Relaxed surfaces of TaB2Ni (Cmcm)

Miller indices refer to the conventional cell with roughly a = 3.3 Å, b = 14.0 Å, c = 3.2 Å. A slab's termination, or an adsorbate's site, needn't be the most stable one. Unless it was free, the lattice is the bulk crystal's, which may come from another functional.

A (131) slab (20 B, 10 Ni and 10 Ta atoms), relaxed in PBEsol:
40
Lattice="4.6053 0 0 1.0493 7.8394 0 0 0 24.1061" pbc="T T F"
B 4.066 4.065 7.537
Ni 0.632 2.481 7.848
Ni 2.941 2.468 7.825
B 5.213 6.94 7.762
Ta 1.755 4.89 8.003
B 4.041 5.693 8.101
Ta 2.836 7.722 8.148
B 4.12 0.762 8.164
B 1.828 3.047 9.459
B 2.947 5.962 9.721
Ni 0.707 1.402 9.94
Ni 3.025 1.413 9.923
Ta 4.132 3.874 9.955
Ta 5.237 6.719 10.132
B 1.823 4.638 10.312
B 2.941 7.565 10.463
B 4.188 2.031 11.553
B 0.696 4.952 11.758
Ni 3.066 0.376 12.047
Ta 1.883 2.85 11.954
Ni 0.762 0.367 12.059
Ta 2.994 5.733 12.152
B 4.181 3.632 12.349
B 5.295 6.552 12.553
B 1.936 1.018 13.643
B 3.054 3.946 13.794
Ta 4.246 1.865 13.974
Ta 0.746 4.709 14.151
Ni 1.853 7.17 14.183
Ni 4.171 7.181 14.166
B 1.93 2.622 14.385
B 3.05 5.537 14.647
B 5.362 7.821 15.942
Ta 2.041 0.861 15.958
B 0.837 2.891 16.005
Ta 3.122 3.694 16.103
B 4.27 1.644 16.344
Ni 1.936 6.115 16.281
Ni 4.245 6.102 16.259
B 0.812 4.518 16.569

A (111) slab (20 B, 10 Ni and 10 Ta atoms), relaxed in PBEsol:
40
Lattice="4.6053 0 0 -1.1853 7.1317 0 0 0 25.8449" pbc="T T F"
B -0.536 4.737 7.545
Ta 1.726 5.534 7.82
B -0.516 6.378 7.887
Ni 0.636 3.269 8.299
Ni 2.953 3.261 8.293
B 4.117 0.03 8.948
Ta 1.823 0.815 9.214
B 4.112 1.776 9.173
B 1.822 4.273 9.715
Ta -0.486 5.186 9.971
B 1.827 6.029 10.061
Ni 0.691 2.814 10.609
Ni 3.005 2.827 10.61
B 0.699 6.759 11.299
Ta 4.19 0.465 11.433
B 1.882 1.384 11.563
B -0.424 3.886 11.998
Ta 1.875 4.809 12.149
B -0.419 5.651 12.312
Ni 3.063 2.445 12.925
Ni 0.765 2.458 12.92
B 3.061 6.384 13.533
Ta 1.953 0.095 13.696
B 4.252 1.017 13.847
B 1.946 3.52 14.282
Ta -0.362 4.438 14.412
B 1.944 5.276 14.546
Ni 0.823 2.076 15.234
Ni 3.137 2.09 15.236
B 0.815 6.005 15.784
Ta 3.129 6.849 15.874
B 2.006 0.63 16.13
Ta 2.005 4.089 16.631
B -0.284 3.127 16.672
B -0.289 4.873 16.897
Ni 3.192 1.635 17.546
Ni 0.875 1.642 17.552
B 3.159 5.657 17.958
Ta 0.916 6.501 18.025
B 4.364 0.167 18.3

A (150) slab (20 B, 10 Ni and 10 Ta atoms), relaxed in PBEsol:
40
Lattice="3.208 0 0 0 10.8523 0 0 0 24.5536" pbc="T T F"
Ni 2.406 8.452 7.48
B 2.406 10.73 7.621
B 0.802 4.127 7.729
Ta 0.802 1.708 8.034
B 2.406 3.482 8.131
Ta 2.406 5.845 8.176
B 0.802 7.671 8.32
Ni 0.802 9.905 8.37
Ni 2.406 0.211 9.628
B 2.406 2.352 9.66
B 0.802 6.601 9.778
Ta 0.802 4.18 10.12
Ta 2.406 8.399 10.172
B 2.406 5.986 10.489
B 0.802 10.229 10.537
Ni 0.802 1.493 10.678
Ni 2.406 2.759 11.728
B 2.406 4.85 11.852
B 0.802 9.097 11.921
Ta 0.802 6.707 12.201
Ta 2.406 0.047 12.352
B 2.406 8.509 12.632
B 0.802 1.903 12.702
Ni 0.802 3.995 12.826
Ni 2.406 5.26 13.876
B 2.406 7.376 14.016
B 0.802 0.768 14.065
Ta 2.406 2.573 14.433
Ta 0.802 9.207 14.382
B 2.406 0.152 14.775
B 0.802 4.401 14.893
Ni 0.802 6.542 14.926
Ni 2.406 7.7 16.184
B 2.406 9.935 16.233
Ta 0.802 0.908 16.378
B 0.802 3.271 16.423
Ta 2.406 5.045 16.52
B 2.406 2.626 16.825
B 0.802 6.876 16.933
Ni 0.802 9.154 17.074

A (151) slab (24 B, 12 Ni and 12 Ta atoms), relaxed in PBEsol with the first 20 atoms held:
48
Lattice="4.6053 0 0 -1.3214 9.091 0 0 0 25.166" pbc="T T F"
Ta 0.627 5.37 10.588
B 4.183 0.436 11.014
Ni -0.559 7.815 11.1
Ni 1.744 7.804 11.091
B 2.929 6.091 11.177
Ta 1.88 1.157 11.603
B 0.695 3.256 11.832
B 4.183 1.815 12.141
Ta 2.997 3.914 12.37
B 0.627 8.071 12.796
Ni -0.491 6.347 12.873
Ni 1.812 6.358 12.882
B 0.695 4.634 12.959
Ta 2.929 8.791 13.385
B 3.065 1.799 13.614
B 1.948 0.358 13.923
Ta 0.763 2.457 14.152
B 2.997 6.614 14.578
Ni -0.423 4.901 14.664
Ni 1.88 4.89 14.655
Ni 0.638 1.836 7.507
Ni 2.925 1.796 7.497
B 4.04 3.387 7.514
B 4.122 0.282 7.727
Ta 1.74 4.099 8.178
B -0.578 4.82 8.437
B 0.601 6.108 8.364
Ta 2.835 6.79 8.92
Ni 0.709 0.146 9.231
B 1.813 1.907 9.191
Ni 2.986 0.165 9.265
B 0.555 7.545 9.288
Ta 4.119 2.617 9.872
B 2.947 4.706 10.082
B 1.812 3.268 10.359
B 3.062 3.177 14.799
Ta 0.685 7.369 15.087
B 0.816 0.363 15.338
B 2.977 8.023 15.638
Ta 3.122 1.009 15.918
B 0.821 1.693 16.517
Ni -0.351 3.38 16.476
Ni 1.94 3.399 16.498
B 0.771 5.133 16.553
Ta 3.098 5.97 16.783
B 1.89 8.01 17.16
B 0.752 6.678 17.346
Ta -0.402 8.664 17.461
